Relaxed point defects in RbDy2CuS4 (Cmcm)

Each is one defect in a periodic cell, named by the atoms that it adds and removes. Nearby atoms may have rearranged, and its site needn't be the most stable one. Unless it was free, the lattice is the bulk crystal's, which may come from another functional.

Rb in place of one S atom (Cu10Dy20Rb11S39, charge +1), loosely relaxed in r2SCAN+rVV10:
80
Lattice="-9.8674 -6.8003 0 9.8674 -6.8003 0 0 0 13.6556" pbc="T T T"
S -5.914 -6.858 0.013
S 5.905 -6.861 0.012
S -1.978 -6.839 0.011
S 1.975 -6.838 0.01
S 0.003 -0.046 -0.001
Dy 0.001 -8.759 0.624
Dy -3.952 -8.671 0.879
Dy 3.947 -8.671 0.878
Dy -1.975 -1.861 0.85
Dy 1.974 -1.865 0.852
S -1.95 -10.405 1.464
S 1.945 -10.406 1.468
S -3.955 -3.582 1.511
S -0.003 -3.581 1.503
S 3.951 -3.583 1.512
S -0.002 -7.765 3.102
Cu -5.907 -9.09 3.425
Cu -1.959 -9.109 3.362
Cu 1.955 -9.107 3.365
Cu 5.904 -9.087 3.424
S -7.886 -7.865 3.415
S -3.926 -7.861 3.432
S 3.924 -7.86 3.43
S 7.884 -7.864 3.415
Rb -2.023 -5.319 3.409
Rb 2.019 -5.318 3.409
Cu -0.002 -2.287 3.414
Rb -0.001 -12.172 3.458
Rb -5.963 -5.353 3.468
Rb 5.959 -5.352 3.467
S -0.002 -3.577 5.327
S -4.004 -3.547 5.36
S 3.999 -3.548 5.361
S -1.814 -10.215 5.451
S 1.807 -10.212 5.456
Dy -0.004 -8.283 5.517
Dy -3.919 -8.609 6.012
Dy 3.918 -8.609 6.009
Dy -1.978 -1.855 5.975
Dy 1.979 -1.851 5.976
S -0.004 -0.068 6.744
S -5.933 -6.809 6.842
S 5.931 -6.807 6.845
S -1.962 -6.702 6.758
S 1.958 -6.703 6.757
Dy -1.925 -11.892 7.711
Dy 1.924 -11.892 7.714
Dy -4.002 -4.925 7.691
Dy -0.001 -4.868 7.687
Dy 4 -4.928 7.691
S -3.806 -10.031 8.347
S 3.806 -10.03 8.346
S -1.999 -3.233 8.344
S 1.999 -3.234 8.343
Rb -0.003 -8.678 8.572
Cu -0.003 -11.481 9.914
S -0.001 -5.843 10.238
S -3.983 -5.714 10.236
S 3.98 -5.713 10.239
Cu -1.955 -4.557 10.24
Cu 1.951 -4.555 10.239
Rb -5.894 -8.3 10.272
Rb 5.891 -8.298 10.272
S -7.86 -5.853 10.258
S 7.855 -5.855 10.256
Cu -5.961 -4.529 10.255
Cu 5.958 -4.527 10.253
Rb -0.002 -1.481 10.282
Rb -2.246 -8.171 10.656
Rb 2.243 -8.171 10.655
S -0.002 -10.148 11.953
S -3.969 -10.142 12.234
S 3.968 -10.141 12.232
S -1.973 -3.301 12.183
S 1.97 -3.301 12.183
Dy -1.974 -11.873 12.781
Dy 1.969 -11.867 12.782
Dy -0.003 -4.991 12.84
Dy -3.945 -5.019 12.851
Dy 3.94 -5.017 12.852

Rb in place of one S atom (Cu10Dy20Rb11S39, charge +3), loosely relaxed in r2SCAN+rVV10:
80
Lattice="-9.8674 -6.8003 0 9.8674 -6.8003 0 0 0 13.6556" pbc="T T T"
S 0 -13.594 0.012
S -5.905 -6.779 0.018
S 5.902 -6.778 0.018
S -1.929 -6.741 0.067
S 1.931 -6.742 0.067
Dy 0.002 -8.66 0.244
Dy -3.925 -8.579 0.798
Dy 3.925 -8.578 0.798
Dy -1.975 -1.823 0.841
Dy 1.977 -1.823 0.84
S -1.824 -10.198 1.448
S 1.823 -10.2 1.448
S -0.001 -3.566 1.495
S -4.015 -3.499 1.467
S 4.013 -3.498 1.467
Rb 0 -12.156 3.406
Cu -2.508 -9.43 3.408
Cu 2.513 -9.439 3.409
Cu -5.878 -9.031 3.404
Cu 5.874 -9.033 3.404
S -7.89 -7.859 3.408
S 7.887 -7.858 3.408
S -3.925 -7.759 3.405
S 3.922 -7.76 3.406
Rb 0.008 -7.597 3.406
Rb -5.952 -5.389 3.405
Rb 5.951 -5.387 3.405
Rb -2.128 -5.135 3.406
Rb 2.131 -5.131 3.407
Cu -0.003 -2.273 3.408
S 0 -3.571 5.316
S -4.017 -3.499 5.343
S 4.014 -3.498 5.343
S -1.823 -10.201 5.365
S 1.823 -10.206 5.366
Dy -3.924 -8.577 6.015
Dy 3.922 -8.577 6.015
Dy -1.972 -1.829 5.974
Dy 1.975 -1.826 5.974
Dy 0.003 -8.659 6.561
S -1.925 -6.738 6.745
S 1.927 -6.733 6.747
S 0 -13.591 6.796
S -5.906 -6.772 6.793
S 5.905 -6.775 6.791
Dy -2.011 -11.859 7.67
Dy 2.009 -11.856 7.672
Dy -3.956 -4.924 7.678
Dy -0.003 -4.873 7.695
Dy 3.96 -4.923 7.678
S -3.892 -10.052 8.302
S 3.896 -10.053 8.302
S -1.997 -3.212 8.319
S 1.998 -3.214 8.317
S -0.001 -10.186 8.516
Cu 0 -11.634 10.228
Rb -5.855 -8.28 10.235
Rb 5.855 -8.28 10.235
Rb -2.02 -8.213 10.235
Rb 2.02 -8.215 10.236
S -7.833 -5.861 10.231
S 7.834 -5.863 10.231
S 0 -5.762 10.233
S -3.954 -5.729 10.233
S 3.954 -5.729 10.233
Cu -5.937 -4.513 10.236
Cu -1.968 -4.509 10.239
Cu 1.969 -4.509 10.238
Cu 5.939 -4.514 10.236
Rb 0.001 -1.49 10.234
S -0.001 -10.196 11.952
S -3.892 -10.056 12.169
S 3.895 -10.056 12.17
S -1.996 -3.219 12.159
S 1.997 -3.219 12.158
Dy -2.012 -11.865 12.797
Dy 2.012 -11.861 12.797
Dy -3.961 -4.93 12.791
Dy -0.001 -4.884 12.776
Dy 3.961 -4.929 12.791

Rb in place of one S atom (Cu10Dy20Rb11S39, charge +2, atomic moments summing to 0.6 μB), relaxed in r2SCAN+rVV10:
80
Lattice="-9.8674 -6.8003 0 9.8674 -6.8003 0 0 0 13.6556" pbc="T T T"
S -1.983 -6.825 0.01
S 1.98 -6.823 0.016
Dy -0.001 -8.709 0.65
Dy -1.973 -1.854 0.844
Dy 1.97 -1.855 0.844
Dy -3.954 -8.653 0.877
Dy 3.952 -8.653 0.878
S -1.944 -10.384 1.462
S 1.939 -10.383 1.463
S -3.958 -3.564 1.506
S -0.003 -3.569 1.492
S 3.953 -3.563 1.505
S -0.002 -7.754 3.13
Rb -0.002 -12.173 3.433
Cu -5.909 -9.087 3.426
Cu -1.952 -9.103 3.369
Cu 1.949 -9.101 3.37
Cu 5.905 -9.086 3.428
S -7.889 -7.865 3.412
S -3.921 -7.864 3.436
S 3.919 -7.862 3.436
S 7.886 -7.864 3.412
Rb -5.959 -5.353 3.445
Rb 5.957 -5.352 3.445
Rb -2.024 -5.313 3.393
Rb 2.02 -5.312 3.393
Cu -0.002 -2.292 3.415
S -0.004 -3.595 5.326
S -4.006 -3.553 5.361
S 4.002 -3.554 5.36
S -1.798 -10.231 5.453
S 1.791 -10.229 5.456
Dy -0.004 -8.265 5.547
Dy -3.905 -8.627 6.001
Dy 3.902 -8.627 5.999
Dy -1.975 -1.877 5.953
Dy 1.973 -1.879 5.952
S -5.909 -6.831 6.819
S 5.902 -6.831 6.821
S -1.962 -6.747 6.823
S 1.959 -6.745 6.815
S -0.001 -0.056 6.769
Dy -2.021 -11.968 7.621
Dy 2.017 -11.967 7.623
Dy -3.991 -4.924 7.696
Dy -0.001 -4.9 7.698
Dy 3.985 -4.926 7.695
S -3.786 -10.038 8.337
S 3.782 -10.036 8.339
S -1.995 -3.239 8.333
S 1.994 -3.238 8.334
Rb 0.013 -8.845 8.631
Cu -0.003 -11.634 10.218
S -0.001 -5.862 10.236
S -7.865 -5.81 10.205
S 7.861 -5.813 10.205
S -3.991 -5.697 10.238
S 3.988 -5.696 10.239
Cu -1.946 -4.556 10.238
Cu 1.944 -4.556 10.237
Rb -5.902 -8.289 10.262
Rb 5.898 -8.29 10.261
Cu -5.951 -4.504 10.256
Cu 5.949 -4.503 10.255
Rb -0.001 -1.492 10.269
Rb -2.26 -8.13 10.646
Rb 2.261 -8.125 10.659
S -0.001 -10.106 11.975
S -3.966 -10.12 12.228
S 3.966 -10.122 12.229
S -1.968 -3.288 12.17
S 1.966 -3.288 12.17
Dy -1.994 -11.844 12.808
Dy 1.989 -11.843 12.809
Dy -0.003 -4.979 12.832
Dy -3.937 -4.997 12.853
Dy 3.933 -4.995 12.853
S -5.917 -6.839 13.647
S 5.912 -6.84 13.646
S -0.002 -0.023 13.646

Rb in place of one Dy atom (Cu10Dy19Rb11S40, charge -2), loosely relaxed in r2SCAN+rVV10:
80
Lattice="-9.8674 -6.8003 0 9.8674 -6.8003 0 0 0 13.6556" pbc="T T T"
S -0.001 -0.007 0.01
Rb 0 -8.482 0.75
Dy -3.882 -8.602 0.839
Dy 3.883 -8.6 0.839
Dy -1.988 -1.791 0.824
Dy 1.99 -1.79 0.823
S 2.161 -10.472 1.549
S -3.945 -3.493 1.473
S 0 -3.519 1.474
S 3.944 -3.493 1.473
S -2.165 -10.473 1.553
Rb 0 -12.096 3.348
Cu -5.922 -9.064 3.415
Cu -1.97 -9.102 3.444
Cu 5.918 -9.065 3.416
S -7.902 -7.824 3.42
S -3.936 -7.846 3.437
S 3.931 -7.848 3.438
S 7.899 -7.825 3.42
Rb -1.962 -5.368 3.357
Rb 1.962 -5.369 3.358
Cu -0.002 -2.276 3.414
Cu 1.96 -9.105 3.45
Rb -5.866 -5.374 3.452
Rb 5.861 -5.376 3.453
S -0.002 -7.833 3.653
S -3.934 -3.559 5.336
S -0.001 -3.569 5.33
S 3.93 -3.56 5.335
S -1.988 -10.402 5.373
S 1.984 -10.403 5.372
Dy -3.929 -8.656 5.973
Dy 0.002 -8.685 6.042
Dy 3.926 -8.657 5.973
Dy -1.971 -1.834 5.968
Dy 1.971 -1.834 5.967
S -5.911 -6.826 6.83
S 5.908 -6.828 6.83
S 0.001 -0.028 6.827
S -1.985 -6.823 6.891
S 1.984 -6.819 6.891
Dy -1.978 -11.808 7.704
Dy 1.975 -11.806 7.704
Dy -3.951 -4.982 7.674
Dy -0.002 -4.985 7.669
Dy 3.95 -4.98 7.673
S -3.94 -10.06 8.313
S 3.942 -10.059 8.313
S -1.972 -3.254 8.303
S 1.973 -3.255 8.303
S -0.001 -10.122 8.363
Cu 0 -11.514 10.182
Rb -5.873 -8.267 10.232
Rb 5.872 -8.269 10.233
S -7.839 -5.851 10.232
S 7.838 -5.854 10.231
S -3.954 -5.738 10.229
S 0 -5.74 10.248
S 3.953 -5.738 10.229
Cu -5.936 -4.518 10.243
Cu -1.976 -4.511 10.241
Cu 1.977 -4.511 10.241
Cu 5.937 -4.52 10.242
Rb 0 -1.463 10.22
Rb -1.949 -8.237 10.252
Rb 1.947 -8.237 10.252
S 0 -10.221 12.012
S -3.883 -9.991 12.137
S 3.882 -9.992 12.139
S -1.971 -3.205 12.146
S 1.971 -3.206 12.147
Dy -0.003 -4.957 12.832
Dy -4.005 -4.902 12.799
Dy 4.005 -4.901 12.797
Dy -1.964 -11.752 12.852
Dy 1.962 -11.755 12.853
S -5.935 -6.812 13.63
S 5.935 -6.811 13.628
S -2.167 -6.591 13.599
S 2.166 -6.582 13.608

Rb in place of one Dy atom (Cu10Dy19Rb11S40, charge -1, atomic moments summing to 0.9 μB), loosely relaxed in r2SCAN+rVV10:
80
Lattice="-9.8674 -6.8003 0 9.8674 -6.8003 0 0 0 13.6556" pbc="T T T"
S 0.006 -0.012 0.018
Rb 0 -8.473 0.733
Dy -3.891 -8.588 0.808
Dy 3.889 -8.589 0.808
Dy -1.994 -1.791 0.808
Dy 1.996 -1.798 0.808
S -3.956 -3.488 1.474
S -0.002 -3.511 1.472
S 3.956 -3.489 1.476
S -2.168 -10.468 1.556
S 2.164 -10.467 1.557
Rb -0.001 -12.113 3.353
Cu -5.906 -9.059 3.414
Cu -1.953 -9.106 3.435
Cu 1.943 -9.108 3.437
Cu 5.901 -9.06 3.414
S -3.913 -7.853 3.435
S 3.909 -7.855 3.434
S -7.892 -7.837 3.417
S 7.889 -7.837 3.419
Rb 1.959 -5.35 3.351
Rb -1.961 -5.35 3.35
Cu -0.002 -2.272 3.413
Rb -5.857 -5.382 3.452
Rb 5.853 -5.383 3.451
S -0.002 -7.848 3.666
S -3.939 -3.557 5.334
S -0.001 -3.569 5.328
S 3.935 -3.557 5.333
S -1.983 -10.396 5.371
S 1.979 -10.396 5.373
Dy -3.934 -8.656 5.997
Dy 3.934 -8.656 5.998
Dy -1.97 -1.839 5.98
Dy 1.971 -1.837 5.979
Dy 0 -8.684 6.1
S -5.908 -6.825 6.823
S 5.908 -6.825 6.823
S -0.002 -0.027 6.825
S -1.985 -6.822 6.885
S 1.982 -6.822 6.883
Dy -1.977 -11.816 7.697
Dy 1.973 -11.819 7.698
Dy -3.953 -4.98 7.669
Dy -0.002 -4.979 7.668
Dy 3.949 -4.98 7.668
S -3.934 -10.066 8.315
S 3.934 -10.064 8.314
S -1.976 -3.257 8.304
S 1.976 -3.256 8.302
S 0.001 -10.133 8.374
Cu 0.004 -11.519 10.195
Rb -5.872 -8.273 10.229
Rb 5.872 -8.272 10.231
S -7.839 -5.854 10.236
S 7.843 -5.852 10.236
S -3.956 -5.734 10.228
S 0.001 -5.735 10.248
S 3.954 -5.734 10.228
Cu -5.94 -4.524 10.241
Cu -1.977 -4.514 10.242
Cu 1.978 -4.51 10.241
Cu 5.942 -4.528 10.242
Rb 0 -1.47 10.219
Rb -1.947 -8.236 10.256
Rb 1.947 -8.237 10.257
S -0.002 -10.22 12.016
S -3.876 -9.998 12.135
S 3.875 -9.998 12.134
S -1.97 -3.206 12.144
S 1.97 -3.203 12.142
Dy 0.001 -4.956 12.835
Dy -4.004 -4.896 12.801
Dy 3.997 -4.893 12.801
Dy -1.954 -11.76 12.855
Dy 1.953 -11.754 12.854
S -5.943 -6.796 13.63
S 5.932 -6.795 13.63
S -2.171 -6.585 13.601
S 2.171 -6.583 13.614

Dy in place of one S atom (Cu10Dy21Rb10S39, charge +1, atomic moments summing to 1.4 μB), relaxed in r2SCAN+rVV10:
80
Lattice="-9.8674 -6.8003 0 9.8674 -6.8003 0 0 0 13.6556" pbc="T T T"
S -5.941 -6.774 0.016
S 5.94 -6.773 0.017
S -0.001 -13.588 0.058
Dy 0.003 -8.391 0.351
Dy -3.97 -8.545 0.792
Dy 3.971 -8.549 0.792
Dy -1.986 -1.846 0.831
Dy 1.989 -1.844 0.831
S -1.844 -10.193 1.52
S 1.848 -10.197 1.518
S -3.989 -3.557 1.489
S 0 -3.566 1.479
S 3.989 -3.555 1.489
Rb -0.002 -12.487 3.413
Cu -2.742 -9.369 3.412
Dy 0.002 -9.42 3.411
Cu 2.745 -9.374 3.413
Cu -5.898 -9.109 3.411
Cu 5.892 -9.113 3.412
S -7.872 -7.921 3.412
S 7.866 -7.92 3.411
S -4.07 -7.698 3.412
S 4.068 -7.698 3.412
Rb -5.989 -5.382 3.414
Rb -1.904 -5.402 3.412
Rb 1.906 -5.4 3.412
Rb 5.987 -5.38 3.414
Cu -0.005 -2.316 3.41
S -1.845 -10.194 5.304
S 1.848 -10.197 5.305
S -3.989 -3.557 5.335
S -0.001 -3.565 5.342
S 3.99 -3.553 5.335
Dy -3.968 -8.542 6.034
Dy 3.971 -8.545 6.034
Dy -1.988 -1.843 5.994
Dy 1.989 -1.842 5.994
Dy 0.003 -8.386 6.469
S 0 -13.586 6.766
S -5.941 -6.771 6.807
S 5.94 -6.768 6.806
S -2.02 -6.694 6.878
S 2.025 -6.696 6.875
Dy -1.973 -11.825 7.675
Dy 1.975 -11.822 7.675
Dy -3.979 -4.923 7.674
Dy -0.001 -4.88 7.705
Dy 3.977 -4.922 7.675
S -3.873 -10.02 8.303
S 3.877 -10.018 8.305
S -2.002 -3.191 8.335
S 2.003 -3.191 8.334
S 0.001 -10.113 8.395
Cu 0.003 -11.44 10.239
Rb -5.871 -8.255 10.24
Rb 5.872 -8.254 10.24
Rb -1.979 -8.205 10.241
Rb 1.981 -8.205 10.241
S -7.871 -5.804 10.238
S 7.874 -5.804 10.238
S -3.966 -5.718 10.24
S 0.001 -5.73 10.238
S 3.967 -5.715 10.239
Cu -5.945 -4.501 10.238
Cu -1.978 -4.5 10.24
Cu 1.98 -4.499 10.241
Cu 5.951 -4.499 10.238
Rb 0.001 -1.458 10.239
S 0 -10.123 12.086
S -2.002 -3.193 12.145
S 2.003 -3.194 12.147
S -3.875 -10.024 12.177
S 3.879 -10.022 12.175
Dy -1.973 -11.827 12.803
Dy 1.975 -11.826 12.803
Dy -3.979 -4.926 12.804
Dy -0.002 -4.883 12.774
Dy 3.979 -4.924 12.803
S -2.02 -6.7 13.598
S 2.025 -6.699 13.602

Dy in place of one S atom (Cu10Dy21Rb10S39, charge +3), loosely relaxed in r2SCAN+rVV10:
80
Lattice="-9.8674 -6.8003 0 9.8674 -6.8003 0 0 0 13.6556" pbc="T T T"
S -5.882 -6.874 0.01
S 5.882 -6.872 0.016
S -1.799 -6.819 0.156
S 1.799 -6.82 0.159
Dy 0.001 -9.106 0.495
Dy -3.921 -8.713 0.902
Dy 3.915 -8.712 0.899
Dy -2.016 -1.866 0.886
Dy 2.021 -1.867 0.886
S -1.954 -10.462 1.494
S 1.951 -10.465 1.494
S -3.976 -3.598 1.532
S 3.972 -3.597 1.537
S 0.001 -3.774 1.606
Dy 0.005 -6.394 2.04
Cu -1.295 -8.869 3.302
Cu 1.293 -8.875 3.3
Cu -5.77 -9.05 3.423
Cu 5.768 -9.06 3.421
S -7.862 -7.916 3.419
S -3.732 -7.871 3.394
S 3.732 -7.878 3.393
S 7.859 -7.92 3.42
Cu 0 -2.286 3.422
Rb -0.002 -12.235 3.465
Rb -5.948 -5.379 3.482
Rb 5.945 -5.381 3.483
Rb -2.257 -5.181 3.81
Rb 2.262 -5.183 3.818
S -1.906 -10.232 5.264
S 1.904 -10.234 5.266
S -0.001 -3.506 5.372
S -4.044 -3.428 5.421
S 4.044 -3.424 5.42
Dy -3.87 -8.553 6.015
Dy 3.873 -8.553 6.015
Dy -2.004 -1.769 6.049
Dy 2.006 -1.769 6.047
Dy 0.001 -8.604 6.121
S 0.001 -13.568 6.775
S -5.896 -6.733 6.784
S -1.955 -6.718 6.839
S 1.955 -6.719 6.839
S 5.896 -6.733 6.784
Dy -1.974 -11.746 7.592
Dy 1.973 -11.745 7.594
Dy -3.977 -4.917 7.72
Dy -0.001 -4.893 7.675
Dy 3.979 -4.917 7.72
S -3.895 -10.024 8.327
S 0 -10.04 8.331
S 3.897 -10.023 8.326
S -1.987 -3.211 8.347
S 1.989 -3.211 8.345
Cu 0 -11.514 10.092
Rb -1.98 -8.255 10.228
Rb 1.981 -8.254 10.231
S -7.855 -5.833 10.158
S 0.001 -5.779 10.201
S 7.856 -5.834 10.157
Cu -5.936 -4.521 10.24
Cu -1.976 -4.51 10.247
Cu 1.979 -4.509 10.246
Cu 5.938 -4.521 10.242
Rb 0.001 -1.463 10.247
Rb -5.866 -8.279 10.258
Rb 5.867 -8.279 10.258
S -3.946 -5.75 10.276
S 3.947 -5.749 10.276
S 0 -10.272 11.956
S -3.893 -10.103 12.202
S 3.895 -10.102 12.199
S -2.004 -3.253 12.196
S 2.007 -3.251 12.194
Dy 0.003 -4.871 12.607
Dy -1.999 -11.952 12.746
Dy 2 -11.946 12.745
Dy -4 -4.959 12.82
Dy 3.995 -4.962 12.823
S 0.003 -0.133 13.654

Dy in place of one S atom (Cu10Dy21Rb10S39, charge +5), loosely relaxed in r2SCAN+rVV10:
80
Lattice="-9.8674 -6.8003 0 9.8674 -6.8003 0 0 0 13.6556" pbc="T T T"
S -5.816 -6.686 0.089
S -1.931 -6.691 0.112
S 1.937 -6.694 0.109
S 5.825 -6.687 0.085
S 0.003 -13.509 0.416
Dy -2.304 -1.63 0.898
Dy 2.311 -1.629 0.898
Dy -3.864 -8.576 0.952
Dy 0.003 -8.592 0.975
Dy 3.871 -8.576 0.953
S -3.968 -3.524 1.503
S 3.973 -3.525 1.503
S -1.961 -10.321 1.595
S 1.966 -10.321 1.594
S -7.891 -7.946 3.406
S 7.898 -7.949 3.406
Rb -1.978 -5.365 3.419
Rb 1.982 -5.364 3.416
Rb 0.003 -12.159 3.489
Cu -5.873 -9.136 3.473
Cu -1.965 -9.085 3.52
Cu 1.969 -9.085 3.519
Cu 5.876 -9.135 3.473
S -3.935 -7.864 3.515
S 0.003 -7.854 3.544
S 3.94 -7.862 3.514
Rb -5.94 -5.398 3.46
Rb 5.948 -5.398 3.459
Cu 0.004 -2.094 3.676
S 0.002 -3.619 5.326
S -1.961 -10.439 5.395
S 1.964 -10.436 5.396
S -3.999 -3.667 5.354
S 4.006 -3.667 5.354
Dy -2.072 -1.965 5.974
Dy 2.078 -1.966 5.974
Dy -3.911 -8.736 6.066
Dy 0.002 -8.728 6.087
Dy 3.921 -8.737 6.065
S -9.861 -6.8 6.513
S -5.949 -6.956 6.92
S 5.954 -6.952 6.923
S -1.976 -6.922 6.921
S 1.983 -6.927 6.921
Dy -1.943 -11.879 7.631
Dy 1.951 -11.878 7.63
Dy 0.005 -5.121 7.578
Dy -4.014 -5.132 7.684
Dy 4.017 -5.128 7.684
S -2.057 -3.444 8.257
S 2.064 -3.443 8.259
S 0.006 -10.254 8.445
S -3.867 -10.239 8.395
S 3.877 -10.239 8.394
Rb 0.002 -1.517 9.025
Rb -5.822 -8.33 10.166
Rb -1.946 -8.285 10.222
Rb 1.957 -8.281 10.222
Rb 5.827 -8.328 10.169
S 0.002 -5.746 10.24
S -3.902 -5.752 10.342
S 3.909 -5.743 10.343
Cu -1.951 -4.488 10.296
Cu 1.954 -4.486 10.299
Cu 0.003 -11.515 10.392
Cu -5.929 -4.612 10.361
Cu 5.945 -4.619 10.363
S -7.99 -6.054 10.509
S 7.994 -6.053 10.508
Dy 0.004 -0.883 11.772
S -3.957 -10.01 12.2
S 0.006 -10.025 12.232
S 3.965 -10.012 12.2
S -1.756 -3.035 12.233
S 1.764 -3.034 12.234
Dy 0.003 -5.117 12.677
Dy -3.899 -4.913 12.838
Dy 3.906 -4.912 12.84
Dy -2.032 -11.583 12.942
Dy 2.039 -11.586 12.941

Dy in place of one S atom (Cu10Dy21Rb10S39, charge -1), loosely relaxed in r2SCAN+rVV10:
80
Lattice="-9.8674 -6.8003 0 9.8674 -6.8003 0 0 0 13.6556" pbc="T T T"
S -5.963 -6.765 0.007
S 5.963 -6.761 0.014
S 0.001 -13.582 0.072
Dy 0.002 -8.348 0.434
Dy -3.975 -8.511 0.771
Dy 3.976 -8.517 0.771
Dy -1.989 -1.843 0.805
Dy 1.995 -1.841 0.805
S -1.856 -10.196 1.523
S 1.862 -10.204 1.523
S -3.995 -3.57 1.485
S 0.001 -3.576 1.473
S 3.998 -3.567 1.484
Rb -0.003 -12.598 3.415
Dy 0.006 -9.622 3.411
Cu -2.703 -9.289 3.404
Cu 2.713 -9.3 3.41
Cu -5.872 -9.141 3.409
Cu 5.867 -9.145 3.409
S -7.856 -7.968 3.412
S 7.85 -7.966 3.412
S -4.1 -7.674 3.411
S 4.1 -7.675 3.41
Rb -6.017 -5.358 3.416
Rb -1.888 -5.423 3.413
Rb 1.891 -5.421 3.412
Rb 6.016 -5.355 3.415
Cu -0.006 -2.364 3.414
S -1.855 -10.191 5.295
S 1.861 -10.198 5.299
S -3.996 -3.568 5.336
S 3.996 -3.565 5.336
S 0.001 -3.574 5.357
Dy -1.995 -1.841 6.022
Dy 1.998 -1.837 6.021
Dy -3.976 -8.514 6.05
Dy 3.978 -8.518 6.052
Dy 0.002 -8.338 6.388
S -0.002 -13.582 6.753
S -5.958 -6.755 6.815
S 5.956 -6.752 6.811
S -2.03 -6.695 6.901
S 2.035 -6.693 6.898
Dy -1.963 -11.815 7.668
Dy 1.966 -11.815 7.668
Dy -3.977 -4.947 7.657
Dy -0.006 -4.918 7.692
Dy 3.975 -4.942 7.66
S -3.876 -10.008 8.306
S 3.88 -10.006 8.309
S -2.003 -3.185 8.348
S 2.001 -3.188 8.344
S -0.001 -10.065 8.368
Cu 0.002 -11.4 10.234
Rb -5.875 -8.253 10.242
Rb 5.875 -8.251 10.244
Rb -1.983 -8.199 10.239
Rb 1.985 -8.2 10.241
S -7.882 -5.789 10.238
S 7.884 -5.788 10.238
S -3.976 -5.719 10.238
S 0 -5.732 10.24
S 3.978 -5.715 10.238
Cu -5.951 -4.491 10.238
Cu -1.982 -4.505 10.241
Cu 1.984 -4.505 10.24
Cu 5.957 -4.487 10.239
Rb 0 -1.46 10.243
S -0.001 -10.079 12.11
S -2.006 -3.192 12.137
S 2.005 -3.193 12.137
S -3.879 -10.015 12.176
S 3.883 -10.013 12.172
Dy -1.965 -11.821 12.813
Dy 1.97 -11.818 12.813
Dy -3.978 -4.956 12.821
Dy 3.973 -4.955 12.819
Dy -0.004 -4.916 12.788
S -2.022 -6.698 13.574
S 2.025 -6.702 13.579

Dy in place of one S atom (Cu10Dy21Rb10S39, charge +2, atomic moments summing to 0.6 μB), relaxed in r2SCAN+rVV10:
80
Lattice="-9.8674 -6.8003 0 9.8674 -6.8003 0 0 0 13.6556" pbc="T T T"
S -5.939 -6.772 0.016
S 5.939 -6.771 0.017
S -0.002 -13.585 0.059
Dy 0.004 -8.389 0.34
Dy -3.979 -8.547 0.792
Dy 3.979 -8.549 0.792
Dy -1.984 -1.853 0.837
Dy 1.987 -1.85 0.837
S -1.84 -10.188 1.518
S 1.843 -10.192 1.517
S -3.994 -3.554 1.484
S 0 -3.563 1.477
S 3.993 -3.552 1.485
Rb -0.002 -12.498 3.411
Cu -2.743 -9.375 3.412
Dy 0.002 -9.421 3.404
Cu 2.746 -9.379 3.414
Cu -5.896 -9.117 3.411
Cu 5.891 -9.123 3.411
S -7.87 -7.926 3.412
S 7.864 -7.926 3.411
S -4.072 -7.703 3.412
S 4.071 -7.704 3.412
Rb -5.989 -5.386 3.412
Rb -1.898 -5.413 3.411
Rb 1.9 -5.412 3.411
Rb 5.989 -5.385 3.412
Cu -0.005 -2.32 3.41
S -1.836 -10.187 5.305
S 1.838 -10.19 5.306
S -3.995 -3.554 5.339
S -0.001 -3.563 5.345
S 3.994 -3.551 5.338
Dy -3.979 -8.545 6.031
Dy 3.981 -8.546 6.032
Dy -1.986 -1.85 5.986
Dy 1.986 -1.849 5.985
Dy 0.003 -8.384 6.484
S 0 -13.584 6.765
S -5.938 -6.769 6.806
S 5.938 -6.767 6.805
S -2.018 -6.7 6.883
S 2.022 -6.701 6.882
Dy -1.97 -11.824 7.683
Dy 1.972 -11.822 7.683
Dy -3.982 -4.911 7.686
Dy 0 -4.855 7.715
Dy 3.981 -4.91 7.686
S -3.867 -10.023 8.3
S 3.871 -10.022 8.302
S -2.003 -3.19 8.335
S 2.005 -3.191 8.335
S 0 -10.114 8.401
Cu 0.004 -11.445 10.239
Rb -5.868 -8.252 10.241
Rb 5.869 -8.251 10.241
Rb -1.985 -8.2 10.243
Rb 1.987 -8.199 10.242
S -7.87 -5.807 10.238
S 7.873 -5.806 10.238
S -3.968 -5.714 10.239
S 0.001 -5.732 10.237
S 3.97 -5.711 10.239
Cu -5.948 -4.499 10.239
Cu -1.977 -4.5 10.24
Cu 1.979 -4.5 10.24
Cu 5.953 -4.496 10.238
Rb 0.001 -1.453 10.242
S 0 -10.123 12.082
S -2.003 -3.195 12.145
S 2.004 -3.196 12.147
S -3.87 -10.027 12.179
S 3.873 -10.027 12.178
Dy -1.972 -11.826 12.796
Dy 1.973 -11.825 12.796
Dy -3.98 -4.917 12.796
Dy -0.002 -4.864 12.764
Dy 3.982 -4.915 12.795
S -2.018 -6.704 13.596
S 2.023 -6.701 13.598
